Relaxed point defects in CuCrO4 (Cmcm)

Each is one defect in a periodic cell, named by the atoms that it adds and removes. Nearby atoms may have rearranged, and its site needn't be the most stable one. Unless it was free, the lattice is the bulk crystal's, which may come from another functional.

One O vacancy (Cr16Cu16O63, net moment 0.8 μB), relaxed in r2SCAN+U:
95
Lattice="5.4158 8.7509 0 0 17.5019 0 0 35.0038 11.7695" pbc="T T T"
Cu 2.735 13.071 0.048
Cu 2.745 21.855 0.006
O 2.766 6.581 0.119
O 0.008 11.033 0.131
O 2.721 15.33 0.203
O 0.085 2.15 0.524
O 1.392 8.584 1.273
O 4.14 17.289 1.411
Cr 2.731 25.076 1.361
O 4.152 26.046 1.421
Cr 0.011 11.858 1.48
O 1.425 12.829 1.514
Cr 2.721 16.3 1.462
O 1.281 17.234 1.465
O 4.035 21.605 1.511
O 1.473 21.804 1.487
O 4.038 12.947 1.577
Cr 0.081 20.799 1.613
O 5.4 19.552 2.714
O 2.678 24.235 2.723
O 2.71 15.417 2.784
Cu 5.407 17.585 2.87
O 2.785 19.156 2.856
Cu 2.736 22.147 2.91
Cu 5.337 26.012 2.931
Cu 2.729 30.675 2.982
O 0.02 15.172 3.104
O 2.757 28.341 3.11
O 5.327 33.117 3.126
O 0.32 20.071 3.223
Cr 1.693 19.262 3.975
Cr 0.015 14.278 4.428
O 1.157 17.683 4.394
O 3.983 22.116 4.418
O 1.361 22.458 4.355
O 4.034 26.371 4.416
O 1.152 26.536 4.393
Cr 2.668 27.411 4.396
O 1.426 30.788 4.441
Cr 5.375 32.138 4.413
O 4.034 31.075 4.452
O 2.373 19.988 5.234
O 2.7 28.337 5.684
O 0.016 32.73 5.704
O 5.381 33.104 5.712
Cu 2.663 21.966 5.88
Cu 0.021 26.331 5.935
Cu 2.714 30.666 5.904
Cu 5.363 43.708 5.908
O 2.695 32.959 6.037
O 5.34 28.509 6.107
O 5.315 37.039 6.097
O 2.707 24.094 6.159
O 1.383 30.314 7.327
Cr 2.715 33.858 7.347
O 3.977 30.467 7.377
O 1.31 34.846 7.356
O 4.146 34.83 7.372
Cr 5.392 38.081 7.354
O 4.008 39.07 7.361
O 1.397 39.179 7.355
O 4.166 43.513 7.409
Cr 5.386 46.97 7.381
O 1.412 26.024 7.526
Cr 2.758 42.514 7.47
O 2.707 32.9 8.615
O 5.415 37.236 8.692
O 5.405 46.069 8.686
Cu 0.032 34.993 8.831
Cu 2.715 39.327 8.824
O 2.774 41.572 8.751
Cu 0.025 43.705 8.844
Cu 2.692 48.098 8.83
O 0.042 32.655 9
O 2.704 37.072 8.987
O 0.005 41.438 9.012
O 2.73 45.844 9.002
Cr 0.024 31.738 10.295
O 1.3 35.183 10.301
Cr 2.72 36.16 10.288
O 1.425 39.527 10.303
O 4.021 39.505 10.296
Cr 0.013 40.513 10.306
O 1.311 43.948 10.294
O 4.156 43.949 10.298
Cr 2.733 44.924 10.296
O 1.445 48.264 10.31
O 4.005 48.296 10.325
O 4.131 52.672 10.282
O 0.024 41.441 11.598
O 2.757 45.856 11.585
O 0.025 50.17 11.582
O 2.72 54.596 11.573
Cu 0.011 43.714 11.722
Cu 0.028 52.481 11.763
